Relaxed structures: Ba0.5Pb0.5SnO3/NaTaO3 on KTa0.75Nb0.25O3(001)

Each layer is strained to the substrate's lattice, and an alloy is one ordered cell. In a superlattice, the layers' middles were held while the interfaces relaxed.

Bulk NaTaO3, strained in its (001) plane, started from a⁻a⁻c⁻ tilts (NaTaO3), relaxed in r2SCAN:
{"group": "C2/c", "cell": {"a": 9.57, "b": 5.645, "c": 5.645, "beta": 126.14}, "sites": [["Na", "4e", 0, 0.2567, 0.75], ["O", "4e", 0, 0.1837, 0.25], ["O", "8f", 0.2167, 0.4998, 0.717], ["Ta", "4d", 0.25, 0.25, 0.5]]}

A superlattice of the two layers (5 Ba, 13 Na, 72 O, 6 Pb, 11 Sn and 13 Ta atoms), relaxed in r2SCAN:
120
Lattice="5.645 0 0 0 5.645 0 0 -0.0784 48.3361" pbc="T T T"
Sn 5.64 0.001 0.022
O 4.078 1.319 0.178
O 4.346 4.069 0.288
O 0.105 0.121 2.122
Pb 0.052 2.72 2.134
O 2.641 2.79 2.095
Ba 2.827 5.628 2.102
O 4.454 1.624 4.163
Sn 2.811 2.808 4.213
O 4.022 4.427 4.156
Sn 0.001 5.631 4.223
O 1.623 1.184 4.294
O 1.177 3.99 4.258
O 2.989 2.826 6.329
Pb 5.547 2.892 6.338
O 5.582 5.507 6.333
Ba 2.81 5.632 6.332
O 1.176 1.619 8.399
Sn 2.822 2.794 8.444
O 1.631 4.424 8.412
Sn 0 5.617 8.444
O 4.014 1.164 8.475
O 4.469 3.969 8.488
Pb 0.1 2.787 10.555
O 2.663 2.787 10.555
O 0.053 5.609 10.555
Ba 2.837 5.609 10.555
O 4.469 1.605 12.621
O 4.014 4.41 12.634
O 1.631 1.15 12.697
Sn 2.822 2.78 12.666
O 1.176 3.955 12.71
Sn 0 5.602 12.666
O 2.982 2.773 14.777
Pb 5.545 2.773 14.777
Ba 2.808 5.595 14.777
O 5.592 5.595 14.777
O 1.168 1.596 16.798
O 4.014 1.141 16.932
Sn 2.814 2.764 16.895
O 1.632 4.401 16.87
Sn 0 5.586 16.891
O 4.448 3.959 16.959
O 0.095 0.073 19.009
Pb 0.077 2.673 18.98
O 2.629 2.703 19.015
Ba 2.835 5.569 19.032
O 4.525 1.614 21.001
Sn 2.839 2.739 21.129
O 3.997 4.395 21.053
Sn 0 5.55 21.127
O 1.157 3.891 21.155
O 1.646 1.1 21.355
Pb 0.007 2.607 23.016
Na 2.876 5.445 23.091
O 5.394 0.008 23.204
O 3.056 2.782 23.203
O 1.545 4.299 24.944
O 1.339 1.456 24.992
Ta 0.044 5.463 25.144
Ta 2.843 2.654 25.151
O 4.166 1.282 25.364
O 4.361 4.085 25.363
O 0.337 0.006 27.085
Na 5.642 2.524 27.104
O 2.504 2.86 27.085
Na 2.865 5.36 27.088
O 4.121 1.236 28.762
O 4.361 4.057 28.774
Ta 2.824 2.619 29.013
Ta 0.017 5.438 29.015
O 1.32 1.451 29.248
O 1.515 4.272 29.264
O 5.281 -0.05 30.945
O 3.193 2.762 30.945
Na 0.022 2.671 30.966
Na 2.81 5.498 30.971
O 1.411 1.333 32.622
O 1.412 4.156 32.622
Ta 2.822 2.744 32.88
Ta 0 5.567 32.88
O 4.233 1.333 33.138
O 4.234 4.155 33.138
O 2.448 2.744 34.812
Na 5.607 2.744 34.812
O 0.374 5.566 34.812
Na 2.86 5.567 34.812
O 4.233 1.333 36.486
O 4.234 4.155 36.486
Ta 2.822 2.744 36.744
Ta 0 5.567 36.744
O 1.411 1.333 37.002
O 1.412 4.156 37.002
Na 0.038 2.744 38.676
O 3.197 2.744 38.676
Na 2.785 5.566 38.676
O 5.271 5.567 38.676
O 1.406 1.348 40.338
O 1.41 4.169 40.36
Ta 2.816 2.659 40.601
Ta 5.638 5.484 40.618
O 4.218 1.335 40.86
O 4.237 4.157 40.873
O 0.357 -0.034 42.539
O 2.44 2.729 42.536
Na 5.621 2.717 42.525
Na 2.844 5.561 42.535
O 4.319 4.048 44.201
O 4.128 1.236 44.256
Ta 2.835 2.857 44.445
Ta 0.005 0.036 44.495
O 1.296 1.439 44.74
O 1.526 4.262 44.676
Na 2.834 0.062 46.358
O 3.114 2.738 46.415
Na 0.033 2.912 46.397
O 5.307 5.439 46.376
O 1.299 1.512 48.255
Ta 2.846 2.754 48.328
O 1.595 4.284 48.265
